Relaxed crystal structures

Ta4SiC2 (P63/mmc), relaxed in r2SCAN:
{"group": "P6_3/mmc", "cell": {"a": 3.156, "c": 22.236}, "sites": [["Ta", "4f", "1/3", "2/3", 0.0543], ["Ta", "4f", "2/3", "1/3", 0.1648], ["C", "4e", 0, 0, 0.1087], ["Si", "2c", "1/3", "2/3", 0.25]]}
